Relaxed structures from a DFT study of interstitial Ir at the 1/2⟨110⟩ 60° dislocation in Ir (Fm-3m)

They can include metastable forms and reference structures, such as a clean host or a free molecule. Learned potentials proposed many of the starting structures, and made any amorphous part.

The defect in the dipole's cell (Ir631), relaxed in PBEsol with the first 423 atoms held:
631
Lattice="41.2196 0 -0.6772 1.2199 26.5685 0.7014 0 0 8.1259" pbc="T T T"
Ir 24.336 1.26 -0.314
Ir 30.854 3.17 -0.224
Ir 26.027 3.374 -0.24
Ir 32.51 5.323 -0.163
Ir 27.737 5.492 -0.171
Ir 22.82 5.698 -0.175
Ir 37.247 5.254 -0.142
Ir 34.148 7.5 -0.118
Ir 38.822 7.468 -0.115
Ir 29.502 7.641 -0.119
Ir 24.94 7.872 -0.109
Ir 20.484 8.04 -0.073
Ir 35.735 9.694 -0.085
Ir 40.367 9.702 -0.11
Ir 31.114 9.81 -0.072
Ir 26.536 10.019 -0.053
Ir 16.011 7.983 0.024
Ir 21.998 10.23 -0.01
Ir 28.119 12.183 -0.007
Ir 23.564 12.403 0.025
Ir 29.71 14.351 0.036
Ir 17.475 10.246 0.074
Ir 19.005 12.484 0.07
Ir 25.146 14.57 0.064
Ir 15.953 14.682 0.139
Ir 20.551 14.695 0.09
Ir 26.728 16.74 0.107
Ir 22.118 16.889 0.12
Ir 12.946 10.178 0.213
Ir 14.444 12.432 0.158
Ir 11.351 14.57 0.23
Ir 23.715 19.074 0.159
Ir 25.382 21.24 0.206
Ir 11.497 7.925 0.259
Ir 9.859 12.287 0.304
Ir 27.056 23.379 0.269
Ir 28.732 25.497 0.338
Ir 23.893 25.694 0.313
Ir 8.376 9.992 0.387
Ir 5.27 12.09 0.448
Ir 6.76 14.384 0.36
Ir 2.274 7.549 0.544
Ir 6.922 7.704 0.468
Ir 3.773 9.811 0.503
Ir 3.997 3.19 0.607
Ir 0.762 5.301 0.563
Ir 5.506 5.436 0.586
Ir 7.292 1.122 0.678
Ir 8.803 3.365 0.669
Ir 10.305 5.602 0.677
Ir 12.145 1.304 0.775
Ir 17.028 1.386 0.948
Ir 13.699 3.519 0.879
Ir 21.9 1.357 1.022
Ir 18.641 3.585 1.041
Ir 26.766 1.15 1.052
Ir 28.447 3.265 1.122
Ir 23.597 3.489 1.104
Ir 15.245 5.711 1.092
Ir 34.88 5.274 1.2
Ir 39.614 5.263 1.228
Ir 30.131 5.398 1.186
Ir 25.317 5.599 1.183
Ir 20.22 5.746 1.175
Ir 36.484 7.469 1.239
Ir 41.159 7.496 1.235
Ir 31.819 7.558 1.235
Ir 27.206 7.746 1.238
Ir 18.258 8.008 1.315
Ir 22.705 7.995 1.259
Ir 33.421 9.737 1.276
Ir 38.051 9.682 1.26
Ir 28.818 9.905 1.289
Ir 24.265 10.141 1.319
Ir 30.401 12.073 1.334
Ir 19.733 10.259 1.379
Ir 25.842 12.299 1.363
Ir 21.284 12.469 1.398
Ir 27.432 14.466 1.405
Ir 22.851 14.649 1.43
Ir 13.752 7.978 1.495
Ir 15.216 10.219 1.49
Ir 16.726 12.467 1.462
Ir 13.652 14.636 1.533
Ir 18.251 14.704 1.465
Ir 24.428 16.827 1.468
Ir 15.171 16.891 1.512
Ir 19.802 16.921 1.481
Ir 12.038 19.034 1.535
Ir 26.037 19 1.513
Ir 16.707 19.131 1.51
Ir 21.382 19.122 1.511
Ir 8.789 21.141 1.481
Ir 13.537 21.285 1.504
Ir 18.272 21.353 1.531
Ir 10.291 23.387 1.456
Ir 15.081 23.522 1.514
Ir 11.82 25.629 1.454
Ir 12.154 12.372 1.579
Ir 9.054 14.484 1.645
Ir 10.546 16.768 1.584
Ir 23.007 21.306 1.554
Ir 24.653 23.467 1.613
Ir 19.867 23.557 1.579
Ir 16.652 25.742 1.564
Ir 21.483 25.749 1.647
Ir 9.222 7.81 1.74
Ir 10.664 10.097 1.656
Ir 7.565 12.187 1.735
Ir 26.309 25.604 1.682
Ir 6.079 9.893 1.807
Ir 3.131 5.362 1.928
Ir 4.603 7.618 1.871
Ir 1.461 9.747 1.895
Ir 4.875 1.031 1.997
Ir 6.399 3.274 1.99
Ir 7.892 5.521 1.958
Ir 9.719 1.218 2.072
Ir 11.224 3.461 2.081
Ir 14.583 1.353 2.225
Ir 19.468 1.397 2.347
Ir 16.165 3.555 2.34
Ir 12.782 5.647 2.277
Ir 24.336 1.26 2.395
Ir 21.138 3.581 2.435
Ir 30.854 3.17 2.485
Ir 26.027 3.374 2.469
Ir 32.51 5.323 2.546
Ir 27.737 5.492 2.538
Ir 17.706 5.741 2.507
Ir 22.82 5.698 2.534
Ir 37.247 5.254 2.567
Ir 34.148 7.5 2.59
Ir 38.822 7.468 2.594
Ir 29.502 7.641 2.589
Ir 24.94 7.872 2.6
Ir 20.484 8.04 2.636
Ir 35.735 9.694 2.624
Ir 40.367 9.702 2.598
Ir 31.114 9.81 2.636
Ir 16.011 7.983 2.732
Ir 26.536 10.019 2.656
Ir 21.998 10.23 2.698
Ir 28.119 12.183 2.702
Ir 23.564 12.403 2.733
Ir 29.71 14.351 2.745
Ir 17.475 10.246 2.783
Ir 19.005 12.484 2.778
Ir 25.146 14.57 2.772
Ir 15.953 14.682 2.848
Ir 20.551 14.695 2.799
Ir 26.728 16.74 2.816
Ir 17.486 16.921 2.847
Ir 22.118 16.889 2.828
Ir 11.166 21.22 2.848
Ir 7.888 23.301 2.78
Ir 12.688 23.464 2.837
Ir 9.407 25.544 2.772
Ir 12.946 10.178 2.922
Ir 14.444 12.432 2.867
Ir 11.351 14.57 2.938
Ir 12.857 16.839 2.896
Ir 9.711 18.96 2.923
Ir 14.371 19.093 2.871
Ir 19.045 19.142 2.863
Ir 23.715 19.074 2.867
Ir 25.382 21.24 2.915
Ir 15.905 21.333 2.87
Ir 20.639 21.343 2.898
Ir 17.475 23.554 2.904
Ir 14.233 25.7 2.857
Ir 11.497 7.925 2.968
Ir 9.859 12.287 3.013
Ir 8.244 16.68 2.993
Ir 27.056 23.379 2.977
Ir 22.258 23.529 2.953
Ir 28.732 25.497 3.046
Ir 23.893 25.694 3.022
Ir 19.07 25.762 2.969
Ir 8.376 9.992 3.096
Ir 6.76 14.384 3.069
Ir 6.922 7.704 3.177
Ir 3.773 9.811 3.212
Ir 5.27 12.09 3.156
Ir 3.997 3.19 3.316
Ir 0.762 5.301 3.272
Ir 5.506 5.436 3.295
Ir 2.274 7.549 3.253
Ir 7.292 1.122 3.386
Ir 8.803 3.365 3.377
Ir 10.305 5.602 3.386
Ir 12.145 1.304 3.484
Ir 13.699 3.519 3.587
Ir 17.028 1.386 3.657
Ir 21.9 1.357 3.731
Ir 18.641 3.585 3.749
Ir 26.766 1.15 3.761
Ir 28.447 3.265 3.831
Ir 23.597 3.489 3.813
Ir 15.245 5.711 3.801
Ir 34.88 5.274 3.908
Ir 39.614 5.263 3.937
Ir 30.131 5.398 3.894
Ir 25.317 5.599 3.892
Ir 20.22 5.746 3.883
Ir 36.484 7.469 3.947
Ir 41.159 7.496 3.944
Ir 31.819 7.558 3.943
Ir 27.206 7.746 3.947
Ir 18.258 8.008 4.023
Ir 22.705 7.995 3.968
Ir 33.421 9.737 3.985
Ir 38.051 9.682 3.968
Ir 28.818 9.905 3.998
Ir 24.265 10.141 4.028
Ir 30.401 12.073 4.043
Ir 19.733 10.259 4.088
Ir 25.842 12.299 4.071
Ir 21.284 12.469 4.106
Ir 27.432 14.466 4.114
Ir 22.851 14.649 4.139
Ir 13.752 7.978 4.203
Ir 15.216 10.219 4.199
Ir 16.726 12.467 4.17
Ir 13.652 14.636 4.241
Ir 18.251 14.704 4.174
Ir 24.428 16.827 4.177
Ir 15.171 16.891 4.221
Ir 19.802 16.921 4.19
Ir 12.038 19.034 4.244
Ir 26.037 19 4.222
Ir 16.707 19.132 4.218
Ir 21.382 19.122 4.219
Ir 8.789 21.141 4.19
Ir 13.537 21.285 4.213
Ir 18.272 21.353 4.239
Ir 10.291 23.387 4.164
Ir 15.081 23.522 4.222
Ir 11.82 25.629 4.163
Ir 12.154 12.372 4.288
Ir 10.546 16.768 4.292
Ir 23.007 21.306 4.263
Ir 24.653 23.467 4.322
Ir 19.867 23.557 4.287
Ir 16.652 25.742 4.273
Ir 9.222 7.81 4.449
Ir 10.664 10.097 4.365
Ir 7.565 12.187 4.444
Ir 9.054 14.484 4.353
Ir 26.309 25.604 4.39
Ir 21.483 25.749 4.355
Ir 6.079 9.893 4.516
Ir 3.131 5.362 4.637
Ir 4.603 7.618 4.579
Ir 1.461 9.747 4.604
Ir 4.875 1.031 4.705
Ir 6.399 3.274 4.699
Ir 7.892 5.521 4.667
Ir 9.719 1.218 4.78
Ir 11.224 3.461 4.79
Ir 14.583 1.353 4.933
Ir 16.165 3.555 5.048
Ir 12.782 5.647 4.985
Ir 24.336 1.26 5.103
Ir 19.468 1.397 5.056
Ir 21.138 3.581 5.144
Ir 30.854 3.17 5.194
Ir 26.027 3.374 5.178
Ir 27.737 5.492 5.246
Ir 17.706 5.741 5.216
Ir 22.82 5.698 5.243
Ir 32.51 5.323 5.254
Ir 37.247 5.254 5.275
Ir 34.148 7.5 5.299
Ir 38.822 7.468 5.302
Ir 29.502 7.641 5.298
Ir 24.94 7.872 5.308
Ir 20.484 8.04 5.344
Ir 35.735 9.694 5.333
Ir 40.367 9.702 5.307
Ir 31.114 9.81 5.345
Ir 16.011 7.983 5.441
Ir 26.536 10.019 5.365
Ir 21.998 10.23 5.407
Ir 28.119 12.183 5.411
Ir 23.564 12.403 5.442
Ir 17.475 10.246 5.492
Ir 19.005 12.484 5.487
Ir 29.71 14.351 5.454
Ir 25.146 14.57 5.481
Ir 20.551 14.695 5.508
Ir 26.728 16.74 5.525
Ir 22.118 16.889 5.537
Ir 7.888 23.301 5.489
Ir 12.688 23.464 5.546
Ir 9.407 25.544 5.481
Ir 12.946 10.178 5.63
Ir 14.444 12.432 5.576
Ir 11.351 14.57 5.647
Ir 15.953 14.682 5.556
Ir 12.857 16.839 5.605
Ir 17.486 16.921 5.556
Ir 9.711 18.96 5.631
Ir 14.371 19.093 5.58
Ir 19.045 19.142 5.572
Ir 23.715 19.074 5.576
Ir 11.166 21.22 5.557
Ir 25.382 21.24 5.623
Ir 15.905 21.333 5.579
Ir 20.639 21.343 5.607
Ir 17.475 23.554 5.613
Ir 14.233 25.7 5.565
Ir 11.497 7.925 5.676
Ir 9.859 12.287 5.722
Ir 8.244 16.68 5.702
Ir 27.056 23.379 5.686
Ir 22.258 23.529 5.662
Ir 23.893 25.694 5.73
Ir 19.07 25.762 5.678
Ir 8.376 9.992 5.804
Ir 6.76 14.384 5.778
Ir 28.732 25.497 5.755
Ir 6.922 7.704 5.885
Ir 3.773 9.811 5.921
Ir 5.27 12.09 5.865
Ir 3.997 3.19 6.024
Ir 0.762 5.301 5.981
Ir 5.506 5.436 6.003
Ir 2.274 7.549 5.961
Ir 7.292 1.122 6.095
Ir 8.803 3.365 6.086
Ir 10.305 5.602 6.094
Ir 12.145 1.304 6.192
Ir 13.699 3.519 6.296
Ir 17.028 1.386 6.366
Ir 21.9 1.357 6.439
Ir 26.766 1.15 6.47
Ir 28.447 3.265 6.539
Ir 23.597 3.489 6.521
Ir 18.641 3.585 6.458
Ir 15.245 5.711 6.509
Ir 34.88 5.274 6.617
Ir 39.614 5.263 6.645
Ir 30.131 5.398 6.603
Ir 25.317 5.599 6.6
Ir 20.22 5.746 6.592
Ir 36.484 7.469 6.656
Ir 41.159 7.496 6.652
Ir 31.819 7.558 6.652
Ir 27.206 7.746 6.655
Ir 18.258 8.008 6.732
Ir 22.705 7.995 6.677
Ir 33.421 9.737 6.694
Ir 38.051 9.682 6.677
Ir 28.818 9.905 6.707
Ir 24.265 10.141 6.737
Ir 19.733 10.259 6.796
Ir 30.401 12.073 6.752
Ir 25.842 12.299 6.78
Ir 21.284 12.469 6.815
Ir 27.432 14.466 6.823
Ir 22.851 14.649 6.848
Ir 13.752 7.978 6.912
Ir 15.216 10.219 6.908
Ir 16.726 12.467 6.879
Ir 18.251 14.704 6.882
Ir 24.428 16.827 6.886
Ir 15.171 16.891 6.929
Ir 19.802 16.921 6.899
Ir 26.037 19 6.931
Ir 16.707 19.132 6.927
Ir 21.382 19.122 6.928
Ir 8.789 21.141 6.899
Ir 13.537 21.285 6.922
Ir 18.272 21.353 6.948
Ir 10.291 23.387 6.873
Ir 15.081 23.522 6.931
Ir 11.82 25.629 6.871
Ir 12.154 12.372 6.997
Ir 13.652 14.636 6.95
Ir 10.546 16.768 7.001
Ir 12.038 19.034 6.952
Ir 23.007 21.306 6.971
Ir 24.653 23.467 7.03
Ir 19.867 23.557 6.996
Ir 16.652 25.742 6.982
Ir 10.664 10.097 7.074
Ir 9.054 14.484 7.062
Ir 26.309 25.604 7.099
Ir 21.483 25.749 7.064
Ir 9.222 7.81 7.158
Ir 6.079 9.893 7.224
Ir 7.565 12.187 7.153
Ir 3.131 5.362 7.346
Ir 4.603 7.618 7.288
Ir 1.461 9.747 7.313
Ir 4.875 1.031 7.414
Ir 6.399 3.274 7.407
Ir 7.892 5.521 7.376
Ir 9.719 1.218 7.489
Ir 11.224 3.461 7.498
Ir 14.583 1.353 7.642
Ir 12.782 5.647 7.694
Ir 19.468 1.397 7.765
Ir 16.165 3.555 7.757
Ir 21.138 3.581 7.852
Ir 17.706 5.741 7.925
Ir 7.888 23.301 8.198
Ir 9.407 25.544 8.19
Ir 12.857 16.839 8.313
Ir 17.486 16.921 8.265
Ir 9.711 18.96 8.34
Ir 14.371 19.093 8.289
Ir 19.045 19.142 8.28
Ir 11.166 21.22 8.266
Ir 15.905 21.333 8.287
Ir 20.639 21.343 8.316
Ir 12.688 23.464 8.254
Ir 17.475 23.554 8.321
Ir 14.233 25.7 8.274
Ir 8.244 16.68 8.411
Ir 22.258 23.529 8.371
Ir 19.07 25.762 8.387
Ir 29.179 1.055 -0.289
Ir 34.017 0.856 -0.223
Ir 35.655 3.022 -0.155
Ir 40.329 16.333 -0.161
Ir 38.874 0.831 -0.085
Ir 40.433 3.07 -0.088
Ir 37.288 11.884 -0.085
Ir 38.826 14.075 -0.099
Ir 32.687 11.983 -0.042
Ir 34.257 14.153 -0.024
Ir 35.814 16.316 -0.03
Ir 31.288 16.518 0.059
Ir 32.881 18.68 0.096
Ir 28.339 18.896 0.148
Ir 34.524 20.801 0.153
Ir 30.012 21.051 0.213
Ir 37.012 23.076 0.337
Ir 31.833 23.192 0.273
Ir 33.545 25.304 0.365
Ir 0.678 11.94 0.524
Ir 2.185 14.199 0.457
Ir 2.478 0.969 0.647
Ir 38.586 25.17 0.606
Ir 41.96 23.082 0.749
Ir 40.644 20.817 0.939
Ir 31.6 0.953 1.084
Ir 36.847 20.654 1.071
Ir 36.45 0.789 1.21
Ir 38.039 3.027 1.238
Ir 33.26 3.09 1.158
Ir 39.597 11.887 1.237
Ir 41.114 14.143 1.192
Ir 39.53 18.508 1.205
Ir 34.983 11.916 1.292
Ir 36.534 14.085 1.294
Ir 38.063 16.287 1.259
Ir 31.981 14.244 1.359
Ir 33.553 16.409 1.375
Ir 29.016 16.631 1.442
Ir 35.14 18.57 1.379
Ir 5.525 23.231 1.449
Ir 2.205 25.314 1.384
Ir 7.013 25.464 1.4
Ir 30.627 18.792 1.485
Ir 7.391 18.868 1.597
Ir 32.333 20.946 1.557
Ir 4.131 20.977 1.552
Ir 27.696 21.148 1.563
Ir 34.267 23.088 1.625
Ir 29.425 23.285 1.625
Ir 5.946 16.586 1.678
Ir 2.811 18.686 1.694
Ir 31.131 25.409 1.703
Ir 2.976 12.008 1.839
Ir 4.471 14.293 1.761
Ir 1.386 16.399 1.782
Ir 36.026 25.169 1.757
Ir 0.066 0.895 1.984
Ir 1.604 3.128 1.961
Ir 39.469 23.05 1.953
Ir 40.986 25.229 2.035
Ir 29.179 1.055 2.42
Ir 41.778 18.58 2.424
Ir 34.028 0.853 2.476
Ir 40.331 16.319 2.538
Ir 38.849 0.811 2.631
Ir 35.656 3.026 2.556
Ir 40.422 3.06 2.622
Ir 37.289 11.882 2.622
Ir 38.824 14.085 2.595
Ir 37.336 18.501 2.649
Ir 32.687 11.981 2.668
Ir 34.254 14.153 2.683
Ir 35.807 16.315 2.682
Ir 31.293 16.521 2.768
Ir 32.907 18.682 2.801
Ir 38.588 20.827 2.836
Ir 3.143 23.158 2.802
Ir 4.606 25.385 2.754
Ir 28.34 18.899 2.855
Ir 1.816 20.897 2.92
Ir 34.758 20.854 2.867
Ir 6.468 21.055 2.878
Ir 30.035 21.051 2.911
Ir 5.088 18.782 2.996
Ir 36.728 22.91 3.033
Ir 31.836 23.192 2.977
Ir 3.659 16.495 3.082
Ir 33.565 25.303 3.074
Ir 0.678 11.941 3.232
Ir 2.183 14.21 3.164
Ir 38.486 25.094 3.32
Ir 2.474 0.965 3.356
Ir 41.914 23.072 3.437
Ir 40.904 20.686 3.703
Ir 31.601 0.957 3.789
Ir 36.443 0.781 3.922
Ir 38.036 3.024 3.949
Ir 33.26 3.091 3.867
Ir 39.596 11.892 3.943
Ir 41.114 14.137 3.898
Ir 39.542 18.508 3.886
Ir 34.983 11.916 4.002
Ir 36.536 14.084 3.999
Ir 38.069 16.261 3.969
Ir 31.981 14.247 4.068
Ir 33.558 16.418 4.087
Ir 29.015 16.631 4.149
Ir 35.141 18.603 4.133
Ir 2.195 25.304 4.093
Ir 7.018 25.465 4.108
Ir 30.627 18.789 4.183
Ir 32.343 20.946 4.243
Ir 5.532 23.233 4.156
Ir 7.39 18.868 4.306
Ir 4.127 20.983 4.257
Ir 27.695 21.149 4.269
Ir 34.28 23.084 4.342
Ir 29.442 23.288 4.332
Ir 5.944 16.587 4.387
Ir 2.811 18.69 4.405
Ir 31.139 25.411 4.409
Ir 2.976 12.012 4.547
Ir 4.47 14.296 4.47
Ir 1.383 16.403 4.498
Ir 36.012 25.175 4.482
Ir 36.884 20.718 4.616
Ir 0.038 0.869 4.694
Ir 1.597 3.119 4.668
Ir 40.936 25.172 4.738
Ir 39.48 22.804 4.771
Ir 29.179 1.055 5.129
Ir 34.028 0.851 5.184
Ir 40.333 16.321 5.248
Ir 41.763 18.604 5.158
Ir 38.844 0.797 5.333
Ir 35.652 3.033 5.263
Ir 40.422 3.059 5.327
Ir 37.288 11.881 5.331
Ir 38.832 14.071 5.301
Ir 32.686 11.979 5.377
Ir 34.257 14.153 5.39
Ir 35.812 16.304 5.391
Ir 37.369 18.401 5.369
Ir 31.286 16.519 5.474
Ir 32.882 18.688 5.513
Ir 3.153 23.159 5.507
Ir 4.614 25.388 5.46
Ir 28.34 18.896 5.562
Ir 34.56 20.814 5.635
Ir 30.01 21.045 5.604
Ir 6.463 21.057 5.588
Ir 5.089 18.781 5.704
Ir 1.861 20.884 5.711
Ir 31.831 23.192 5.686
Ir 3.657 16.496 5.793
Ir 36.688 22.962 5.81
Ir 33.549 25.304 5.78
Ir 0.677 11.94 5.94
Ir 2.18 14.211 5.876
Ir 38.466 25.063 6.006
Ir 2.477 0.969 6.061
Ir 41.977 23.08 6.149
Ir 40.676 20.802 6.337
Ir 31.6 0.957 6.498
Ir 36.442 0.768 6.626
Ir 33.261 3.088 6.573
Ir 41.113 14.136 6.614
Ir 39.536 18.496 6.605
Ir 38.035 3.024 6.654
Ir 34.983 11.915 6.71
Ir 39.595 11.893 6.655
Ir 36.539 14.084 6.709
Ir 38.078 16.241 6.681
Ir 31.983 14.25 6.776
Ir 33.549 16.403 6.792
Ir 35.115 18.55 6.81
Ir 2.206 25.311 6.797
Ir 7.019 25.465 6.818
Ir 29.014 16.63 6.859
Ir 30.619 18.791 6.898
Ir 38.106 20.885 6.909
Ir 5.53 23.236 6.866
Ir 7.392 18.867 7.013
Ir 32.277 20.933 6.958
Ir 4.163 20.973 6.994
Ir 27.705 21.148 6.978
Ir 29.428 23.285 7.042
Ir 5.945 16.586 7.096
Ir 2.804 18.699 7.116
Ir 34.259 23.075 7.065
Ir 31.132 25.409 7.12
Ir 4.469 14.295 7.177
Ir 1.38 16.407 7.209
Ir 35.953 25.184 7.189
Ir 2.976 12.008 7.253
Ir 0.069 0.896 7.399
Ir 1.604 3.128 7.376
Ir 41.005 25.228 7.44
Ir 39.595 22.95 7.481
Ir 41.753 18.611 7.872
Ir 37.36 18.502 7.994
Ir 3.139 23.162 8.214
Ir 4.609 25.387 8.169
Ir 6.482 21.053 8.3
Ir 5.089 18.784 8.412
Ir 1.796 20.904 8.362
Ir 3.658 16.495 8.499
